Relaxed crystal structures

AgGaAl2As2Te2 (P-4m2), relaxed in HSE06:
{"group": "P-4m2", "cell": {"a": 4.141, "c": 12.436}, "sites": [["Ag", "1a", 0, 0, 0], ["Ga", "1d", 0, 0, 0.5], ["Al", "2f", 0.5, 0.5, 0.278], ["As", "2g", 0, 0.5, 0.3881], ["Te", "2g", 0, 0.5, 0.8503]]}
